Relaxed structures: R-3m Sb2Te3(0001) on R-3m RbHoS2(11-20)

10 cells of Sb2Te3(0001) on 3 of RbHoS2(11-20), with [2-1-10] along [2-201]; the film is strained by +4.1% and −3.9% in the plane and +0.1% along its normal. The learned potential PET-MAD placed the film on the substrate, for up to three pairs of terminations. DFT then relaxed up to 6 Å on each side of the interface, with the rest of the substrate held and the rest of the film rigid, and the same atoms of each slab alone.

The interface (27 Ho, 27 Rb, 54 S, 60 Sb and 90 Te atoms), relaxed in r2SCAN+rVV10:
258
Lattice="-4.6448 7.6049 0 -16.2566 -7.6049 0 0 0 61.44" pbc="T T F"
Rb -13.933 0.001 6.872
Rb -6.966 0.002 6.872
Rb 0.001 0.001 6.872
S -13.763 -5.21 7.155
S -16.422 -2.39 7.155
S -9.455 -2.39 7.155
S -11.441 2.395 7.155
S -4.474 2.395 7.155
S -7.133 5.215 7.155
Ho -18.577 -3.799 7.573
Ho -11.61 -3.799 7.573
Ho -9.288 3.806 7.573
Ho -15.094 -3.8 9.087
Ho -8.127 -3.8 9.087
Rb -17.416 0.001 9.128
Rb -10.449 0.001 9.128
Rb -3.482 0.002 9.128
Ho -5.805 3.805 9.087
S -17.367 -5.358 9.268
S -12.822 -2.243 9.267
S -5.855 -2.243 9.267
S -15.045 2.247 9.268
S -8.078 2.247 9.268
S -3.532 5.362 9.267
S -13.927 -5.256 11.241
S -16.262 -2.348 11.242
S -9.295 -2.348 11.242
S -11.604 2.349 11.241
S -4.637 2.349 11.241
S -6.972 5.257 11.242
Ho -11.611 -3.801 11.319
Rb -20.898 -0.001 11.282
Rb -13.931 -0.001 11.282
Rb -6.964 -0.001 11.282
Ho -9.289 3.804 11.319
Ho -2.322 3.804 11.319
S -17.418 -5.267 13.289
Ho -15.095 -3.802 13.289
Ho -8.128 -3.802 13.289
S -12.773 -2.338 13.289
S -5.806 -2.338 13.289
Rb -17.418 0 13.289
Rb -10.451 0 13.289
Rb -3.484 0 13.289
S -15.095 2.338 13.289
S -8.128 2.338 13.289
Ho -5.806 3.802 13.289
S -3.484 5.267 13.289
S -13.934 -5.267 15.3
Ho -11.612 -3.802 15.3
S -16.257 -2.338 15.3
S -9.29 -2.338 15.3
Rb -13.934 0 15.3
Rb -6.967 0 15.3
Rb 0 0 15.3
S -11.612 2.338 15.3
S -4.645 2.338 15.3
Ho -9.29 3.802 15.3
Ho -2.322 3.802 15.3
S -6.967 5.267 15.3
S -17.418 -5.267 17.311
Ho -15.095 -3.802 17.311
Ho -8.128 -3.802 17.311
S -12.773 -2.338 17.311
S -5.806 -2.338 17.311
Rb -17.418 0 17.311
Rb -10.451 0 17.311
Rb -3.484 0 17.311
S -15.095 2.338 17.311
S -8.128 2.338 17.311
Ho -5.806 3.802 17.311
S -3.484 5.267 17.311
S -13.93 -5.252 19.306
Ho -11.612 -3.81 19.268
S -16.264 -2.35 19.306
S -9.29 -2.352 19.337
Rb -20.891 0.002 19.319
Rb -13.941 -0.007 19.317
Rb -6.965 -0.002 19.291
S -4.642 2.345 19.326
S -11.619 2.355 19.337
Ho -9.292 3.801 19.266
Ho -2.325 3.808 19.269
S -6.961 5.243 19.331
S -17.408 -5.296 21.3
S -12.785 -2.316 21.309
S -5.826 -2.299 21.309
S -15.078 2.278 21.329
S -8.118 2.297 21.295
S -3.506 5.315 21.335
Ho -15.103 -3.8 21.427
Rb -17.426 -0.006 21.398
Rb -10.467 0.002 21.428
Rb -3.456 -0.03 21.411
Ho -8.147 -3.802 21.47
Ho -5.784 3.788 21.456
Ho -11.674 -3.853 23.078
Ho -18.527 -3.781 23.079
Ho -9.285 3.798 23.072
S -13.866 -5.28 23.281
S -16.353 -2.338 23.296
Rb -6.993 0.014 23.283
S -4.444 2.346 23.327
S -9.488 -2.402 23.37
S -11.489 2.413 23.381
S -7.074 5.162 23.369
Rb -13.771 -0.015 23.456
Rb -0.167 0.034 23.493
Te -17.153 -4.035 26.322
Te -8.727 -3.998 26.299
Te -12.881 -3.945 26.337
Te -5.107 3.656 26.324
Te -11.057 -0.183 26.386
Te -2.737 -0.19 26.412
Te -9.21 3.634 26.427
Te -19.364 -0.206 26.52
Te -15.309 -0.159 26.545
Te -6.883 -0.21 26.645
Sb -10.851 -2.692 27.981
Sb -0.71 1.142 28.079
Sb -13.178 1.186 28.072
Sb -7.111 4.946 28.057
Sb -3.04 4.869 28.069
Sb -6.716 -2.741 28.179
Sb -15.022 -2.623 28.188
Sb -9.041 1.093 28.225
Sb -17.361 1.169 28.238
Sb -4.8 1.175 28.195
Te -14.847 -5.151 30.117
Te -17.161 -1.355 30.055
Te -12.985 -1.381 30.079
Te -8.804 -1.337 30.119
Te -4.648 -1.321 30.125
Te -11.117 2.433 30.139
Te -6.937 2.438 30.11
Te -2.729 2.448 30.129
Te -15.275 2.458 30.125
Te -5.07 6.237 30.117
Sb -16.915 -3.81 32.093
Sb -12.735 -3.81 32.093
Sb -8.555 -3.81 32.093
Sb -19.238 -0.008 32.093
Sb -15.058 -0.008 32.093
Sb -10.877 -0.008 32.093
Sb -6.697 -0.008 32.093
Sb -2.517 -0.008 32.093
Sb -9.019 3.795 32.093
Sb -4.839 3.795 32.093
Te -16.734 -6.323 33.791
Te -19.056 -2.52 33.791
Te -14.876 -2.52 33.791
Te -10.696 -2.52 33.791
Te -6.516 -2.52 33.791
Te -17.199 1.282 33.791
Te -13.018 1.282 33.791
Te -8.838 1.282 33.791
Te -4.658 1.282 33.791
Te -6.98 5.085 33.791
Te -14.84 -5.159 36.84
Te -17.163 -1.357 36.84
Te -12.982 -1.357 36.84
Te -8.802 -1.357 36.84
Te -4.622 -1.357 36.84
Te -15.305 2.445 36.84
Te -11.124 2.446 36.84
Te -6.944 2.445 36.84
Te -2.764 2.446 36.84
Te -5.086 6.248 36.84
Sb -16.973 -3.874 38.534
Sb -12.793 -3.874 38.534
Sb -8.613 -3.874 38.534
Sb -19.296 -0.071 38.534
Sb -15.116 -0.071 38.534
Sb -10.935 -0.071 38.534
Sb -6.755 -0.071 38.534
Sb -2.575 -0.071 38.534
Sb -9.077 3.731 38.534
Sb -4.897 3.731 38.534
Te -16.794 -6.373 40.506
Te -19.116 -2.571 40.506
Te -14.936 -2.571 40.506
Te -10.756 -2.571 40.506
Te -6.575 -2.571 40.506
Te -17.258 1.232 40.506
Te -13.078 1.232 40.506
Te -8.898 1.232 40.506
Te -4.718 1.232 40.506
Te -7.04 5.034 40.506
Sb -14.748 -5.078 42.479
Sb -17.07 -1.275 42.479
Sb -12.89 -1.275 42.479
Sb -8.71 -1.275 42.479
Sb -4.529 -1.275 42.479
Sb -15.212 2.527 42.479
Sb -11.032 2.527 42.479
Sb -6.852 2.527 42.479
Sb -2.671 2.527 42.479
Sb -4.994 6.33 42.479
Te -16.889 -3.788 44.178
Te -12.709 -3.788 44.178
Te -8.528 -3.788 44.178
Te -19.211 0.015 44.178
Te -15.031 0.015 44.178
Te -10.851 0.015 44.178
Te -6.67 0.015 44.178
Te -2.49 0.015 44.178
Te -8.993 3.817 44.178
Te -4.813 3.817 44.178
Te -16.853 -6.427 47.227
Te -19.175 -2.624 47.227
Te -14.995 -2.624 47.227
Te -10.815 -2.624 47.227
Te -6.634 -2.624 47.227
Te -17.317 1.178 47.227
Te -13.137 1.178 47.227
Te -8.957 1.178 47.227
Te -4.777 1.178 47.227
Te -7.099 4.98 47.227
Sb -14.806 -5.141 48.92
Sb -17.128 -1.339 48.92
Sb -12.948 -1.339 48.92
Sb -8.768 -1.339 48.92
Sb -4.587 -1.339 48.92
Sb -15.27 2.464 48.92
Sb -11.09 2.464 48.92
Sb -6.91 2.464 48.92
Sb -2.73 2.464 48.92
Sb -5.052 6.266 48.92
Te -16.887 -3.788 50.885
Te -12.707 -3.788 50.885
Te -8.526 -3.788 50.885
Te -19.209 0.015 50.885
Te -15.029 0.015 50.885
Te -10.849 0.015 50.885
Te -6.668 0.015 50.885
Te -2.488 0.015 50.885
Te -8.991 3.817 50.885
Te -4.81 3.817 50.885
Sb -16.663 -6.263 52.856
Sb -18.985 -2.461 52.856
Sb -14.805 -2.46 52.856
Sb -10.624 -2.461 52.856
Sb -6.444 -2.461 52.856
Sb -17.127 1.342 52.856
Sb -12.947 1.342 52.856
Sb -8.767 1.342 52.856
Sb -4.586 1.342 52.856
Sb -6.909 5.144 52.856
Te -14.603 -4.955 54.543
Te -16.925 -1.153 54.543
Te -12.745 -1.153 54.543
Te -8.564 -1.153 54.543
Te -4.384 -1.153 54.543
Te -15.067 2.65 54.543
Te -10.887 2.65 54.543
Te -6.707 2.65 54.543
Te -2.526 2.65 54.543
Te -4.849 6.452 54.543

The strained slab of R-3m Sb2Te3(0001) alone (60 Sb and 90 Te atoms), relaxed in r2SCAN+rVV10:
150
Lattice="-4.6448 7.6049 0 -16.2566 -7.6049 0 0 0 43.2" pbc="T T F"
Te -17.119 -3.994 7.567
Te -12.941 -3.993 7.568
Te -8.758 -3.995 7.567
Te -19.439 -0.192 7.569
Te -15.266 -0.196 7.564
Te -11.085 -0.192 7.564
Te -6.901 -0.192 7.565
Te -2.72 -0.19 7.565
Te -9.223 3.605 7.567
Te -5.042 3.61 7.567
Sb -10.873 -2.687 9.25
Sb -6.693 -2.687 9.25
Sb -13.196 1.114 9.246
Sb -16.91 -6.489 9.25
Sb -19.232 -2.687 9.251
Sb -15.054 -2.686 9.251
Sb -17.373 1.118 9.252
Sb -9.016 1.112 9.25
Sb -4.834 1.116 9.25
Sb -7.155 4.919 9.251
Te -14.839 -5.158 11.222
Te -17.161 -1.353 11.223
Te -12.981 -1.354 11.223
Te -8.799 -1.353 11.223
Te -4.621 -1.354 11.222
Te -15.3 2.447 11.223
Te -11.123 2.445 11.221
Te -6.941 2.447 11.224
Te -2.762 2.448 11.224
Te -5.082 6.252 11.223
Sb -16.916 -3.813 13.186
Sb -12.736 -3.813 13.186
Sb -8.555 -3.813 13.186
Sb -19.238 -0.01 13.186
Sb -15.058 -0.01 13.186
Sb -10.878 -0.01 13.186
Sb -6.697 -0.01 13.186
Sb -2.517 -0.01 13.186
Sb -9.02 3.792 13.186
Sb -4.84 3.792 13.186
Te -16.735 -6.325 14.885
Te -19.057 -2.523 14.885
Te -14.877 -2.523 14.885
Te -10.696 -2.523 14.885
Te -6.516 -2.523 14.885
Te -17.199 1.28 14.885
Te -13.019 1.28 14.885
Te -8.839 1.28 14.885
Te -4.658 1.28 14.885
Te -6.981 5.082 14.885
Te -14.841 -5.162 17.933
Te -17.163 -1.359 17.933
Te -12.983 -1.359 17.933
Te -8.803 -1.359 17.933
Te -4.622 -1.359 17.933
Te -15.305 2.443 17.933
Te -11.125 2.443 17.933
Te -6.945 2.443 17.933
Te -2.764 2.443 17.933
Te -5.087 6.246 17.933
Sb -16.974 -3.876 19.627
Sb -12.794 -3.876 19.627
Sb -8.614 -3.876 19.627
Sb -19.296 -0.073 19.627
Sb -15.116 -0.074 19.627
Sb -10.936 -0.073 19.627
Sb -6.756 -0.074 19.627
Sb -2.575 -0.073 19.627
Sb -9.078 3.729 19.627
Sb -4.898 3.729 19.627
Te -16.794 -6.375 21.6
Te -19.117 -2.573 21.6
Te -14.936 -2.573 21.6
Te -10.756 -2.573 21.6
Te -6.576 -2.573 21.6
Te -17.259 1.23 21.6
Te -13.078 1.23 21.6
Te -8.898 1.23 21.6
Te -4.718 1.23 21.6
Te -7.04 5.032 21.6
Sb -14.748 -5.08 23.573
Sb -17.071 -1.278 23.573
Sb -12.89 -1.278 23.573
Sb -8.71 -1.278 23.573
Sb -4.53 -1.278 23.573
Sb -15.213 2.525 23.573
Sb -11.033 2.525 23.573
Sb -6.852 2.525 23.573
Sb -2.672 2.525 23.573
Sb -4.994 6.327 23.573
Te -16.89 -3.79 25.271
Te -12.709 -3.79 25.271
Te -8.529 -3.79 25.271
Te -19.212 0.012 25.271
Te -15.032 0.012 25.271
Te -10.851 0.012 25.271
Te -6.671 0.012 25.271
Te -2.491 0.012 25.271
Te -8.993 3.815 25.271
Te -4.813 3.815 25.271
Te -16.854 -6.429 28.32
Te -19.176 -2.627 28.32
Te -14.996 -2.627 28.32
Te -10.815 -2.627 28.32
Te -6.635 -2.627 28.32
Te -17.318 1.176 28.32
Te -13.138 1.176 28.32
Te -8.957 1.176 28.32
Te -4.777 1.176 28.32
Te -7.099 4.978 28.32
Sb -14.806 -5.143 30.014
Sb -17.129 -1.341 30.014
Sb -12.949 -1.341 30.014
Sb -8.768 -1.341 30.014
Sb -4.588 -1.341 30.014
Sb -15.271 2.462 30.014
Sb -11.091 2.462 30.014
Sb -6.91 2.461 30.014
Sb -2.73 2.462 30.014
Sb -5.052 6.264 30.014
Te -16.887 -3.79 31.979
Te -12.707 -3.79 31.979
Te -8.527 -3.79 31.979
Te -19.21 0.013 31.979
Te -15.029 0.013 31.979
Te -10.849 0.013 31.979
Te -6.669 0.013 31.979
Te -2.489 0.013 31.979
Te -8.991 3.815 31.979
Te -4.811 3.815 31.979
Sb -16.663 -6.265 33.949
Sb -18.985 -2.463 33.949
Sb -14.805 -2.463 33.949
Sb -10.625 -2.463 33.949
Sb -6.445 -2.463 33.949
Sb -17.128 1.34 33.949
Sb -12.947 1.34 33.949
Sb -8.767 1.34 33.949
Sb -4.587 1.34 33.949
Sb -6.909 5.142 33.949
Te -14.603 -4.957 35.636
Te -16.925 -1.155 35.636
Te -12.745 -1.155 35.636
Te -8.565 -1.155 35.636
Te -4.385 -1.155 35.636
Te -15.067 2.647 35.636
Te -10.887 2.647 35.636
Te -6.707 2.647 35.636
Te -2.527 2.647 35.636
Te -4.849 6.45 35.636
